Relaxed surfaces of BiGaSe3 (Ama2)

Miller indices refer to the conventional cell with roughly a = 4.1 Å, b = 24.0 Å, c = 6.6 Å. A slab's termination, or an adsorbate's site, needn't be the most stable one. Unless it was free, the lattice is the bulk crystal's, which may come from another functional.

A (010) slab (2 Bi, 2 Ga and 6 Se atoms), relaxed in r2SCAN+rVV10:
10
Lattice="4.0156 0 0 0 6.4723 0 0 0 22.5578" pbc="T T F"
Se 1.004 1.84 7.206
Se 3.012 5.153 7.707
Ga 3.012 2.864 8.277
Bi 1.004 6.456 9.318
Se 3.012 1.853 10.454
Se 1.004 5.089 12.104
Bi 3.012 3.22 13.24
Ga 1.004 6.1 14.281
Se 1.004 1.917 14.851
Se 3.012 5.076 15.352
